Relaxed point defects in InTeBi (Pbam)

Each is one defect in a periodic cell, named by the atoms that it adds and removes. Nearby atoms may have rearranged, and its site needn't be the most stable one. Unless it was free, the lattice is the bulk crystal's, which may come from another functional.

One interstitial Te atom (Bi24In24Te25, charge -2), loosely relaxed in r2SCAN+rVV10:
73
Lattice="0 10.8934 0 0 0 13.1674 17.4941 0 0" pbc="T T T"
In 13.03 3.302 0.031
In 4.42 7.549 0.002
Te 10.448 10.07 0.002
Te 15.664 4.48 0.095
Bi 10.556 4.872 0.054
Te 1.852 6.294 0.11
In 10.725 0.979 2.23
Te 13.517 1.49 2.247
Bi 0.417 2.082 2.18
Bi 9.028 3.321 2.191
Te 4.964 3.888 2.193
In 2.162 4.384 2.206
In 15.397 6.424 2.205
Te 12.625 7.099 2.212
Bi 8.479 7.682 2.187
Bi 17.051 8.841 2.214
Te 3.953 9.401 2.172
In 6.73 9.972 2.17
Te 15.651 4.494 4.326
Te 1.833 6.322 4.291
Bi 1.967 0.621 4.35
Te 7.036 0.875 4.401
In 4.464 2.123 4.4
In 12.996 3.367 4.391
Bi 10.506 4.891 4.362
Bi 6.962 6.174 4.351
In 4.4 7.569 4.351
Te 10.461 10.041 4.431
In 13.086 8.854 4.463
Bi 15.665 10.265 4.552
Bi 17.406 8.431 6.265
Bi 0.417 2.189 6.477
Te 4.951 3.988 6.541
In 15.38 6.349 6.482
In 10.546 1.058 6.605
Te 13.331 1.57 6.59
Bi 8.968 3.472 6.576
In 2.14 4.526 6.551
Te 12.621 6.991 6.575
Bi 8.406 7.674 6.585
Te 3.892 9.367 6.564
In 6.67 9.98 6.611
Bi 1.843 0.74 8.746
Te 15.919 0.86 8.719
In 12.879 9.224 8.694
Te 6.949 0.957 8.767
In 4.383 2.191 8.763
In 13.038 3.424 8.79
Te 15.653 4.66 8.81
Bi 10.521 4.906 8.798
Bi 6.909 6.166 8.761
Te 1.785 6.307 8.805
In 4.341 7.562 8.77
Bi 15.897 8.971 8.848
Te 10.068 10.161 8.802
Bi 8.417 7.672 10.947
In 6.682 9.983 10.924
In 10.626 1.052 10.979
Te 13.425 1.539 10.958
Bi 0.389 2.181 10.999
Bi 9.012 3.449 11.013
Te 4.968 4.002 10.972
In 2.151 4.493 11.037
Te 12.638 7.063 10.966
Te 3.899 9.37 10.967
In 15.391 6.375 11.146
Bi 17.398 8.49 11.439
Bi 1.952 0.66 13.143
Te 7.042 0.888 13.132
In 4.468 2.146 13.117
In 13.047 8.859 13.135
Bi 15.599 10.295 13.127
Bi 6.998 6.158 13.163

One interstitial Te atom (Bi24In24Te25, charge -4), loosely relaxed in r2SCAN+rVV10:
73
Lattice="0 10.8934 0 0 0 13.1674 17.4941 0 0" pbc="T T T"
Bi 1.507 0.803 0.037
Te 15.724 4.628 0.025
Te 1.684 6.378 0.077
In 4.521 6.942 1.118
In 10.841 1.071 2.142
Te 4.71 3.665 2.133
In 15.352 6.521 2.124
Bi 8.324 7.763 2.117
In 6.511 10.039 2.147
Te 13.626 1.588 2.173
Bi 8.971 3.281 2.249
In 1.969 4.478 2.187
Te 12.56 7.067 2.156
Bi 17.192 8.726 2.21
Bi 0.136 2.273 2.335
Te 3.703 9.708 2.307
Bi 6.716 6.221 4.231
Te 15.641 4.753 4.347
Te 10.5 10.138 4.322
In 13.133 3.368 4.374
Bi 10.564 4.815 4.369
Te 1.774 6.4 4.356
In 13.067 8.845 4.381
Bi 15.652 10.233 4.391
Bi 1.639 0.769 4.515
Te 6.902 0.842 4.456
In 4.276 2.051 4.465
In 4.26 7.858 4.453
Bi 8.537 7.666 6.249
Bi 0.038 2.56 6.408
In 10.887 1.063 6.525
Te 13.705 1.493 6.493
Bi 9.059 3.304 6.55
Te 4.751 3.956 6.61
In 1.995 4.655 6.633
In 15.388 6.476 6.625
Te 12.597 7.036 6.603
Bi 17.181 8.727 6.558
In 6.696 9.868 6.648
Te 3.945 9.276 6.898
Bi 1.357 0.997 8.596
Bi 7.569 6.191 8.687
In 4.58 6.825 8.69
Te 10.569 10.101 8.695
Te 6.97 0.894 8.759
In 4.217 1.924 8.806
In 13.194 3.305 8.782
Te 15.792 4.637 8.771
Bi 10.519 4.713 8.813
Te 1.604 6.462 8.831
In 13.169 8.885 8.772
Bi 15.802 10.229 8.827
Te 3.371 10.429 10.686
Bi 9.093 7.721 10.809
In 10.879 0.999 10.945
Bi 8.978 3.182 10.932
Te 4.681 3.927 10.885
Te 13.673 1.442 11.021
Bi 0.084 2.382 11.011
In 1.912 4.623 11.007
In 15.523 6.439 10.98
Te 12.738 7.017 10.966
Bi 17.305 8.703 11.002
In 7.196 9.931 10.985
Te 4.944 8.217 11.464
Bi 7.335 6.249 12.813
In 4.196 1.907 12.903
Te 6.92 0.978 13.14
In 13.052 3.46 13.106
Bi 10.305 4.787 13.143
In 13.129 8.896 13.137
Te 10.509 10.083 13.163
Bi 15.75 10.229 13.164

One interstitial Te atom (Bi24In24Te25, charge +1, atomic moments summing to 0.7 μB), relaxed in r2SCAN+rVV10:
73
Lattice="0 10.8934 0 0 0 13.1674 17.4941 0 0" pbc="T T T"
Te 7.121 0.867 0.006
In 13.071 3.36 0.045
Bi 10.547 4.792 0.025
In 4.481 7.491 0.005
In 4.55 2.072 0.054
Te 1.819 6.466 0.077
Te 15.578 4.728 0.162
Bi 2.314 0.262 0.452
Bi 0.455 2.108 2.028
In 2.126 4.478 2.131
In 10.811 0.983 2.199
Te 13.6 1.537 2.202
Bi 9.093 3.29 2.219
Te 4.931 3.947 2.185
Te 12.586 7.075 2.239
Bi 8.543 7.595 2.169
In 6.858 9.943 2.224
In 15.374 6.586 2.338
Bi 17.13 8.859 2.252
Te 4.113 9.213 2.299
Bi 1.888 0.686 4.362
Te 7.049 0.915 4.398
In 4.452 2.131 4.379
In 13.201 3.369 4.394
Te 15.784 4.623 4.396
Bi 10.636 4.775 4.39
Bi 7.152 6.054 4.394
Te 1.815 6.247 4.382
In 4.491 7.243 4.388
In 13.061 8.934 4.389
Te 10.452 10.068 4.387
Bi 15.602 10.403 4.404
In 15.374 6.573 6.46
Te 12.584 7.06 6.525
Te 4.092 9.21 6.464
In 10.815 0.988 6.578
Te 13.603 1.547 6.593
Bi 9.098 3.3 6.558
Te 4.91 3.959 6.571
In 2.103 4.478 6.631
Bi 8.526 7.594 6.639
Bi 17.12 8.856 6.556
In 6.836 9.94 6.564
Bi 0.43 2.112 6.676
Bi 2.277 0.288 8.275
Te 15.59 4.735 8.65
In 4.529 2.078 8.699
In 13.077 3.384 8.741
Te 1.797 6.452 8.704
Te 7.101 0.875 8.776
Bi 10.546 4.809 8.772
Bi 7.003 6.078 8.802
In 4.457 7.489 8.761
In 13.074 8.775 8.783
Te 10.52 10.064 8.773
Bi 15.613 10.214 8.848
Te 1.128 0.7 10.946
In 10.797 0.998 10.967
Te 13.578 1.618 10.97
Bi 17.034 3.02 11.019
Bi 9.065 3.31 10.97
Te 4.612 3.833 10.964
In 1.882 4.707 10.981
In 15.228 6.416 10.991
Te 12.463 7.006 10.98
Bi 8.502 7.607 10.974
Bi 17.072 8.596 10.981
Te 4.044 9.297 10.968
In 6.804 9.936 10.97
Bi 7.027 6.084 13.148
Bi 15.642 10.232 13.136
In 13.093 8.803 13.162
Te 10.53 10.067 13.159

One interstitial Te atom (Bi24In24Te25, charge -1, atomic moments summing to 0.6 μB), loosely relaxed in r2SCAN+rVV10:
73
Lattice="0 10.8934 0 0 0 13.1674 17.4941 0 0" pbc="T T T"
In 13.014 3.309 0.06
Te 15.657 4.473 0.105
Bi 10.506 4.829 0.076
Te 1.834 6.361 0.078
In 10.706 0.957 2.22
Te 13.503 1.461 2.238
Bi 0.427 2.116 2.188
Bi 8.988 3.281 2.21
Te 4.936 3.939 2.186
In 2.133 4.454 2.197
In 15.383 6.418 2.208
Te 12.611 7.081 2.215
Bi 8.466 7.676 2.181
Bi 17.068 8.805 2.21
Te 3.956 9.428 2.176
In 6.738 9.982 2.171
Te 15.646 4.475 4.317
Bi 6.944 6.178 4.35
Te 1.825 6.374 4.311
Bi 1.989 0.659 4.352
Te 7.04 0.888 4.396
In 4.482 2.164 4.396
In 13.002 3.331 4.378
Bi 10.497 4.84 4.358
In 4.403 7.613 4.359
In 13.072 8.879 4.429
Te 10.443 10.027 4.424
Bi 15.662 10.265 4.508
Bi 17.319 8.433 6.288
Bi 0.47 2.258 6.462
In 2.201 4.573 6.549
In 15.348 6.316 6.463
Te 12.576 6.955 6.524
In 10.607 1.053 6.57
Te 13.377 1.567 6.597
Bi 8.967 3.424 6.576
Te 4.998 3.992 6.56
Bi 8.404 7.657 6.582
Te 3.907 9.407 6.572
In 6.692 9.982 6.601
Te 15.985 0.942 8.727
Bi 1.844 0.779 8.752
Te 7.043 0.93 8.772
In 4.445 2.158 8.767
In 13.029 3.417 8.793
Te 15.638 4.657 8.795
Bi 10.498 4.877 8.795
Bi 6.902 6.169 8.767
Te 1.793 6.347 8.792
In 4.352 7.597 8.771
In 12.787 8.838 8.775
Bi 15.746 9.08 8.815
Te 10.231 10.144 8.793
Bi 8.416 7.668 10.949
In 6.698 9.987 10.942
In 10.683 1.052 11.005
Te 13.462 1.571 10.98
Bi 0.431 2.242 11.033
Bi 9.005 3.403 11.006
Te 4.987 3.989 10.976
In 2.185 4.548 11.019
Te 12.575 6.962 11.049
Te 3.913 9.416 10.958
In 15.352 6.32 11.135
Bi 17.301 8.465 11.356
Te 7.046 0.906 13.141
In 4.471 2.158 13.135
Bi 15.611 10.274 13.131
Bi 1.955 0.675 13.156
Bi 6.972 6.168 13.156
In 4.416 7.596 13.163
In 13.045 8.862 13.164
Te 10.444 10.051 13.158

Bi in place of one In atom (Bi25In23Te24, charge +2), relaxed in r2SCAN+rVV10:
72
Lattice="0 10.8934 0 0 0 13.1674 17.4941 0 0" pbc="T T T"
Te 6.918 0.901 0.019
In 13.23 3.389 0.002
Te 15.819 4.639 0.004
Bi 4.338 7.288 0.037
Bi 15.642 10.238 0.006
In 10.844 0.942 2.173
Te 13.618 1.597 2.212
Bi 0.338 2.119 2.214
Bi 9.103 3.245 2.214
Te 4.852 4.015 2.16
In 15.424 6.433 2.227
Te 12.63 6.969 2.179
Bi 17.129 8.763 2.218
Te 3.789 9.254 2.202
In 6.572 9.964 2.178
In 2.029 4.454 2.251
Bi 8.409 7.731 2.27
Bi 1.972 0.636 4.314
Te 6.979 0.852 4.384
In 4.453 2.18 4.376
In 13.132 3.413 4.416
Te 15.74 4.599 4.412
Bi 10.559 4.812 4.397
Bi 6.934 6.117 4.38
Te 1.724 6.304 4.423
In 13.071 8.786 4.376
Te 10.499 10.029 4.364
Bi 15.588 10.278 4.366
In 4.335 7.471 4.465
In 10.81 0.976 6.555
Te 13.592 1.557 6.572
Bi 0.423 2.03 6.571
Bi 9.074 3.284 6.567
Te 4.876 3.946 6.603
In 2.056 4.427 6.572
In 15.419 6.453 6.583
Te 12.624 6.988 6.577
Bi 8.407 7.642 6.582
Bi 17.096 8.821 6.594
Te 3.865 9.338 6.611
In 6.646 9.941 6.606
Te 15.74 4.587 8.747
Te 1.723 6.303 8.735
In 4.354 7.437 8.729
Te 10.491 10.042 8.747
Bi 1.928 0.641 8.821
Te 6.971 0.85 8.835
In 4.434 2.158 8.815
In 13.139 3.382 8.752
Bi 10.571 4.787 8.764
Bi 6.96 6.095 8.754
In 13.062 8.791 8.777
Bi 15.581 10.278 8.813
Bi 0.302 2.132 10.939
Bi 9.091 3.251 10.932
In 2.017 4.449 10.894
In 15.432 6.427 10.936
Bi 8.472 7.703 10.875
In 10.821 0.946 10.96
Te 13.595 1.583 10.972
Te 4.835 4.019 11.013
Te 12.636 6.963 10.966
Bi 17.128 8.769 10.95
Te 3.856 9.207 11.017
In 6.638 9.937 11.039
Bi 1.823 0.68 13.139
Bi 7.478 5.986 13.141
Te 10.514 10.016 13.149
In 4.341 2.17 13.165
Bi 10.553 4.721 13.165
Te 1.585 6.23 13.159
In 13.102 8.781 13.157

Bi in place of one In atom (Bi25In23Te24, charge -2), relaxed in r2SCAN+rVV10:
72
Lattice="0 10.8934 0 0 0 13.1674 17.4941 0 0" pbc="T T T"
Bi 1.834 0.599 0.024
In 13.043 3.457 0
Te 15.709 4.549 0.006
Bi 15.658 10.239 0.001
Te 7.047 0.919 0.069
In 10.828 0.979 2.172
Te 13.6 1.579 2.183
Bi 9.025 3.239 2.236
Te 4.839 3.897 2.153
In 2.037 4.405 2.208
In 15.425 6.408 2.17
Te 12.634 6.988 2.184
Bi 8.408 7.681 2.18
Bi 17.149 8.725 2.193
Te 3.81 9.333 2.177
In 6.556 9.892 2.159
Bi 0.366 2.046 2.292
Bi 6.87 6.147 4.304
Bi 1.998 0.522 4.384
Te 6.981 0.797 4.391
In 4.448 2.096 4.37
In 13.129 3.377 4.389
Te 15.72 4.608 4.381
Bi 10.564 4.797 4.372
Te 1.756 6.28 4.378
In 4.312 7.614 4.395
In 13.116 8.794 4.389
Te 10.54 10.039 4.361
Bi 15.658 10.241 4.397
In 10.841 0.986 6.549
Bi 0.36 2.104 6.478
Bi 9.051 3.257 6.516
Bi 8.45 7.626 6.464
Te 13.618 1.576 6.59
Te 4.847 3.906 6.572
In 2.046 4.446 6.574
In 15.439 6.409 6.598
Te 12.646 6.983 6.592
Bi 17.157 8.734 6.59
In 6.648 9.878 6.608
Te 3.936 9.16 6.788
Bi 1.836 0.619 8.672
Te 7.087 0.936 8.68
In 4.418 2.016 8.746
Bi 7.058 6.146 8.693
Te 10.547 10.036 8.732
In 13.088 3.406 8.797
Te 15.724 4.562 8.774
Bi 10.449 4.743 8.777
Te 1.744 6.244 8.787
In 13.128 8.795 8.785
Bi 15.673 10.24 8.805
In 4.404 7.353 9.333
In 10.828 0.962 10.95
Bi 0.311 2.016 10.941
Bi 8.99 3.197 10.946
In 1.951 4.369 10.934
Bi 8.56 7.688 10.86
Te 4.039 9.989 10.898
In 6.859 10.042 10.95
Te 13.59 1.573 10.99
Te 4.774 3.828 10.953
In 15.448 6.383 10.981
Te 12.651 6.969 10.972
Bi 17.168 8.712 10.985
Bi 4.296 7.369 12.415
In 4.391 2.001 13.137
Bi 7.135 6.154 13.052
Te 10.53 10.029 13.15
Bi 10.367 4.769 13.159
Te 1.539 6.131 13.156
In 13.115 8.797 13.158

Bi in place of one In atom (Bi25In23Te24, charge +1, atomic moments summing to 0.7 μB), relaxed in r2SCAN+rVV10:
72
Lattice="0 10.8934 0 0 0 13.1674 17.4941 0 0" pbc="T T T"
Te 6.93 0.894 0.017
In 4.347 2.149 0
Bi 10.514 4.752 0.007
Bi 4.318 7.254 0.045
Bi 15.639 10.245 0.006
In 10.838 0.957 2.175
Te 13.609 1.577 2.198
Bi 0.324 2.095 2.208
Bi 9.08 3.245 2.213
Te 4.81 4.008 2.158
In 1.986 4.451 2.226
In 15.425 6.424 2.203
Te 12.634 6.978 2.181
Bi 17.128 8.76 2.21
Te 3.863 9.266 2.193
In 6.652 9.952 2.196
Bi 8.489 7.724 2.278
Bi 1.921 0.625 4.346
Te 6.965 0.882 4.396
In 4.411 2.166 4.375
In 13.14 3.39 4.392
Te 15.741 4.597 4.395
Bi 10.566 4.793 4.387
Bi 6.957 6.126 4.366
Te 1.727 6.303 4.409
In 4.349 7.464 4.442
In 13.082 8.791 4.38
Te 10.509 10.044 4.376
Bi 15.608 10.266 4.389
In 10.827 0.992 6.558
Te 13.607 1.574 6.578
Bi 0.402 2.06 6.587
Bi 9.083 3.292 6.576
Te 4.862 3.948 6.589
In 2.05 4.445 6.576
In 15.42 6.438 6.58
Te 12.627 6.985 6.579
Bi 8.414 7.65 6.575
Bi 17.12 8.779 6.582
Te 3.878 9.316 6.61
In 6.653 9.951 6.601
In 4.371 7.435 8.748
Te 10.512 10.055 8.741
Bi 1.917 0.626 8.806
Te 6.961 0.87 8.822
In 4.412 2.16 8.804
In 13.144 3.376 8.778
Te 15.743 4.589 8.756
Bi 10.572 4.781 8.786
Bi 6.987 6.116 8.771
Te 1.737 6.301 8.753
In 13.084 8.799 8.772
Bi 15.614 10.269 8.785
Bi 0.31 2.104 10.947
Bi 9.077 3.248 10.946
In 1.992 4.446 10.925
In 15.433 6.426 10.949
Bi 8.538 7.721 10.867
In 10.833 0.961 10.959
Te 13.609 1.567 10.974
Te 4.811 4.004 11.013
Te 12.639 6.977 10.964
Bi 17.133 8.766 10.956
Te 3.9 9.205 11.029
In 6.683 9.932 11.019
Bi 1.832 0.649 13.147
Bi 7.377 6.106 13.132
Te 10.515 10.026 13.148
In 13.156 3.401 13.164
Te 15.764 4.609 13.161
Te 1.477 6.219 13.158
In 13.101 8.79 13.157

In in place of one Bi atom (Bi23In25Te24, charge +2), relaxed in r2SCAN+rVV10:
72
Lattice="0 10.8934 0 0 0 13.1674 17.4941 0 0" pbc="T T T"
In 4.494 2.01 0.04
In 13.156 3.346 0.001
Te 15.728 4.6 0
Bi 10.578 4.757 0.04
Te 1.784 6.32 0.011
In 4.373 7.533 0.004
In 13.108 8.79 0
Te 7.07 0.76 0.086
Te 10.474 9.95 0.061
In 8.576 7.459 1.687
In 10.794 0.949 2.221
Te 13.573 1.551 2.213
Bi 0.38 2.154 2.171
Bi 9.047 3.253 2.19
Te 4.915 3.889 2.187
In 2.121 4.465 2.181
In 15.404 6.417 2.201
Te 12.599 7.004 2.205
Bi 17.139 8.736 2.177
Te 3.979 9.375 2.181
In 6.835 9.797 2.424
Bi 1.901 0.658 4.35
Bi 6.879 6.34 4.305
In 4.459 2.073 4.364
In 13.091 3.402 4.376
Te 15.695 4.589 4.391
Bi 10.488 4.799 4.388
Te 1.733 6.302 4.368
In 4.251 7.616 4.431
In 13.112 8.811 4.403
Te 10.501 9.999 4.396
Bi 15.667 10.245 4.385
Te 7.052 0.887 4.484
Bi 0.387 2.176 6.529
Te 4.968 3.971 6.514
Bi 8.403 7.609 6.539
In 10.78 0.966 6.581
Te 13.557 1.57 6.561
Bi 9.029 3.276 6.607
In 2.135 4.486 6.555
In 15.402 6.407 6.598
Te 12.618 6.998 6.595
Bi 17.142 8.725 6.581
Te 3.88 9.418 6.627
In 6.677 9.944 6.657
In 4.477 2.127 8.727
Bi 6.84 6.088 8.71
Bi 1.877 0.74 8.768
Te 7.042 0.873 8.843
In 13.123 3.354 8.781
Te 15.721 4.567 8.786
Bi 10.539 4.751 8.804
Te 1.755 6.28 8.772
In 4.304 7.558 8.788
In 13.095 8.825 8.775
Te 10.482 10.014 8.777
Bi 15.65 10.27 8.751
Bi 8.406 7.564 10.882
In 10.766 0.92 10.993
Te 13.554 1.513 10.98
Bi 0.378 2.194 10.988
Bi 9.049 3.252 11.026
Te 4.926 3.899 10.99
In 2.117 4.498 10.991
In 15.419 6.42 10.961
Te 12.632 7.001 10.96
Bi 17.135 8.758 10.953
Te 3.909 9.361 10.986
In 6.697 9.909 11.017
Bi 6.844 5.933 12.913
Bi 1.886 0.656 13.15
Bi 15.646 10.256 13.16

In in place of one Te atom (Bi24In25Te23, charge +1), relaxed in r2SCAN+rVV10:
72
Lattice="0 10.8934 0 0 0 13.1674 17.4941 0 0" pbc="T T T"
In 4.398 2.131 0.047
In 13.152 3.344 0.001
Bi 10.607 4.796 0.023
Bi 6.981 6.17 0.088
Te 6.768 0.597 0.278
In 2.54 9.16 1.918
In 10.822 0.937 2.181
Te 13.622 1.51 2.178
Bi 0.354 2.262 2.207
Bi 9.115 3.267 2.187
Te 4.908 3.944 2.209
In 2.128 4.552 2.23
In 15.394 6.304 2.177
Te 12.635 6.978 2.193
Bi 16.913 8.769 2.191
Bi 8.483 7.654 2.279
In 6.254 9.557 2.474
Bi 1.971 0.677 4.238
Te 1.992 6.534 4.306
In 4.685 7.744 4.275
Te 7.046 0.785 4.387
In 4.535 2.088 4.376
In 13.168 3.313 4.391
Te 15.778 4.562 4.396
Bi 10.608 4.739 4.406
In 13.094 8.782 4.398
Te 10.521 9.999 4.379
Bi 7.11 6.056 4.452
Bi 15.593 10.306 4.451
Bi 0.486 2.168 6.482
In 2.182 4.573 6.486
Bi 17.174 8.751 6.549
In 10.84 0.92 6.586
Te 13.625 1.522 6.61
Bi 9.097 3.22 6.565
Te 4.947 3.911 6.57
In 15.452 6.425 6.566
Te 12.658 6.974 6.593
Te 3.949 9.411 6.584
Bi 8.472 7.647 6.68
In 6.742 9.981 6.674
Bi 1.928 0.676 8.722
Te 15.764 4.543 8.729
Te 1.781 6.327 8.714
In 4.374 7.555 8.738
In 4.463 2.145 8.782
In 13.131 3.372 8.774
Bi 10.542 4.757 8.775
Bi 6.935 6.135 8.819
In 13.137 8.799 8.783
Te 10.543 10.01 8.798
Bi 15.697 10.236 8.776
Te 7.026 0.892 8.897
Bi 0.341 2.194 10.847
In 2.104 4.493 10.905
In 15.47 6.387 10.936
Te 12.676 6.942 10.945
In 10.807 0.966 10.982
Te 13.599 1.548 10.962
Bi 9.085 3.288 11.013
Te 4.887 3.924 11.015
Bi 8.392 7.665 11.019
Bi 17.175 8.723 10.97
Te 3.827 9.342 10.973
In 6.61 9.943 11.062
Bi 1.807 0.793 13.139
Te 15.775 4.539 13.133
Te 1.724 6.285 13.142
In 4.355 7.509 13.13
In 13.069 8.764 13.135
Bi 15.584 10.265 13.084
Te 10.491 10.007 13.15

In in place of one Te atom (Bi24In25Te23, charge +3), loosely relaxed in r2SCAN+rVV10:
72
Lattice="0 10.8934 0 0 0 13.1674 17.4941 0 0" pbc="T T T"
In 13.192 3.376 0.007
Bi 7.189 6.07 0.001
Te 1.778 6.398 0.047
Bi 1.879 0.75 0.069
In 4.424 2.165 0.051
Te 6.821 0.653 0.183
In 10.819 0.919 2.162
Te 13.601 1.565 2.204
Bi 0.316 2.26 2.195
Bi 9.089 3.23 2.156
Te 4.886 3.97 2.226
In 2.104 4.539 2.224
In 15.455 6.334 2.188
Te 12.692 6.982 2.169
Bi 8.476 7.729 2.203
Bi 16.994 8.804 2.194
In 2.678 9.265 2.207
In 6.238 9.583 2.272
Te 6.882 0.704 4.281
Bi 1.841 0.753 4.344
In 4.42 2.125 4.383
In 13.159 3.379 4.391
Te 15.781 4.567 4.399
Bi 10.553 4.749 4.354
Bi 7.157 6.097 4.396
Te 1.846 6.439 4.372
In 13.115 8.771 4.392
Te 10.533 9.988 4.354
In 4.54 7.452 4.488
Bi 15.628 10.297 4.458
In 10.813 0.924 6.544
Bi 9.071 3.229 6.533
Te 13.6 1.543 6.56
Bi 0.38 2.2 6.612
Te 4.903 3.93 6.573
In 2.124 4.544 6.597
In 15.458 6.425 6.582
Te 12.664 6.944 6.581
Bi 8.487 7.694 6.639
Bi 17.163 8.772 6.614
Te 3.897 9.351 6.559
In 6.685 9.968 6.621
Bi 1.9 0.712 8.801
Te 6.998 0.888 8.831
In 4.446 2.166 8.8
In 13.172 3.352 8.776
Te 15.792 4.537 8.754
Bi 10.561 4.717 8.753
Bi 6.984 6.141 8.768
Te 1.767 6.35 8.781
In 4.384 7.52 8.759
In 13.101 8.778 8.762
Te 10.525 10.021 8.758
Bi 15.621 10.279 8.773
In 15.474 6.422 10.932
Te 12.678 6.943 10.944
Bi 8.471 7.686 10.938
Bi 17.16 8.786 10.941
In 10.822 0.938 10.963
Te 13.613 1.547 10.99
Bi 0.356 2.174 10.969
Bi 9.085 3.244 10.983
Te 4.876 3.967 11.026
In 2.081 4.529 10.987
Te 3.866 9.3 10.997
In 6.644 9.937 11
In 4.509 7.258 12.924
Te 15.806 4.577 13.131
In 13.121 8.776 13.122
Te 10.529 9.988 13.136
Bi 15.63 10.311 13.099
Bi 10.593 4.764 13.161

In in place of one Te atom (Bi24In25Te23, charge -1), relaxed in r2SCAN+rVV10:
72
Lattice="0 10.8934 0 0 0 13.1674 17.4941 0 0" pbc="T T T"
Bi 1.861 0.698 0.028
In 4.421 2.092 0.023
Bi 10.557 4.791 0.019
Te 6.845 0.636 0.18
In 4.406 7.782 0.168
In 10.818 0.955 2.181
Te 13.619 1.533 2.18
Bi 0.384 2.226 2.221
Bi 9.08 3.263 2.189
Te 4.9 3.904 2.201
In 2.119 4.554 2.189
In 15.394 6.372 2.159
Te 12.62 7.008 2.18
Bi 8.42 7.519 2.165
Bi 17.061 8.733 2.155
In 2.886 9.312 2.168
In 6.262 9.495 2.314
Te 6.992 0.729 4.323
Te 1.958 6.476 4.323
In 4.585 7.876 4.295
Bi 1.883 0.672 4.369
In 4.474 2.047 4.363
In 13.153 3.353 4.38
Te 15.756 4.599 4.38
Bi 10.58 4.769 4.382
Bi 6.965 6.075 4.395
In 13.122 8.807 4.38
Te 10.531 10.009 4.37
Bi 15.661 10.264 4.401
Bi 9.082 3.238 6.543
Te 4.904 3.883 6.548
In 2.134 4.548 6.493
In 10.839 0.946 6.564
Te 13.622 1.552 6.595
Bi 0.376 2.244 6.561
In 15.448 6.428 6.574
Te 12.66 6.997 6.577
Bi 8.426 7.613 6.599
Bi 17.18 8.744 6.568
In 6.725 9.965 6.642
Te 3.929 9.409 6.658
Bi 1.889 0.688 8.72
Te 1.782 6.287 8.743
Te 7.035 0.907 8.837
In 4.441 2.106 8.761
In 13.127 3.386 8.774
Te 15.744 4.589 8.77
Bi 10.532 4.762 8.769
Bi 6.919 6.097 8.758
In 4.364 7.522 8.774
In 13.129 8.818 8.774
Te 10.533 10.026 8.769
Bi 15.693 10.245 8.782
Bi 0.366 2.121 10.916
Te 3.874 9.338 10.915
In 10.802 0.97 10.969
Te 13.594 1.556 10.95
Bi 9.063 3.281 10.996
Te 4.866 3.878 10.986
In 2.069 4.455 10.958
In 15.441 6.421 10.972
Te 12.648 6.985 10.953
Bi 8.39 7.61 10.959
Bi 17.168 8.737 10.986
In 6.647 9.921 10.994
Te 15.74 4.555 13.143
Bi 6.88 6.091 13.114
Te 1.831 6.294 13.116
In 13.069 8.818 13.14
Bi 15.612 10.27 13.132
In 13.123 3.368 13.161
Te 10.473 10.02 13.153

In in place of one Te atom (Bi24In25Te23, charge -3), relaxed in r2SCAN+rVV10:
72
Lattice="0 10.8934 0 0 0 13.1674 17.4941 0 0" pbc="T T T"
In 7.459 1.203 0.02
Bi 6.9 6.044 0.014
Te 1.772 6.311 -0.001
Bi 15.795 10.254 0.006
In 6.887 10.072 1.937
Bi 8.994 3.196 2.099
In 10.802 0.952 2.175
Te 13.595 1.563 2.188
Bi 0.333 2.136 2.184
Te 4.8 3.891 2.2
In 2.047 4.461 2.196
In 15.407 6.426 2.198
Te 12.636 7.05 2.18
Bi 17.2 8.699 2.21
Te 4.037 9.34 2.196
Bi 8.356 7.515 2.258
Bi 10.555 4.798 4.333
Bi 1.865 0.633 4.359
Te 6.981 0.822 4.425
In 4.425 2.066 4.363
In 13.093 3.382 4.398
Te 15.705 4.591 4.396
Bi 6.881 6.023 4.423
Te 1.702 6.303 4.407
In 4.345 7.491 4.359
In 13.107 8.848 4.385
Te 10.492 10.035 4.384
Bi 15.68 10.257 4.369
In 10.78 1.002 6.574
Te 13.585 1.545 6.584
Bi 0.356 2.102 6.58
Bi 9.082 3.34 6.563
Te 4.794 3.873 6.584
In 2.022 4.466 6.59
In 15.383 6.439 6.575
Te 12.597 7.037 6.566
Bi 8.366 7.563 6.606
Bi 17.143 8.742 6.577
Te 3.878 9.311 6.572
In 6.665 9.908 6.586
Bi 1.871 0.631 8.784
Te 6.993 0.822 8.753
In 4.436 2.065 8.807
In 13.089 3.404 8.755
Te 15.707 4.601 8.76
Bi 10.531 4.8 8.812
Bi 6.847 6.024 8.759
Te 1.714 6.312 8.775
In 4.338 7.529 8.803
In 13.111 8.841 8.761
Te 10.516 10.063 8.774
Bi 15.687 10.25 8.799
Bi 8.356 7.489 10.935
In 10.801 0.982 10.98
Te 13.592 1.582 10.968
Bi 0.333 2.135 10.959
Bi 8.993 3.224 11.036
Te 4.805 3.895 10.975
In 2.052 4.459 10.972
In 15.419 6.435 10.965
Te 12.645 7.034 10.966
Bi 17.21 8.713 10.951
Te 4.054 9.371 10.972
In 6.919 10.071 11.239
Bi 1.862 0.684 13.149
Te 10.533 10.014 13.148
In 4.665 1.83 13.166
In 13.089 3.388 13.165
Te 15.701 4.595 13.164
Bi 10.509 4.789 13.162
In 4.387 7.543 13.159
In 13.179 8.887 13.153
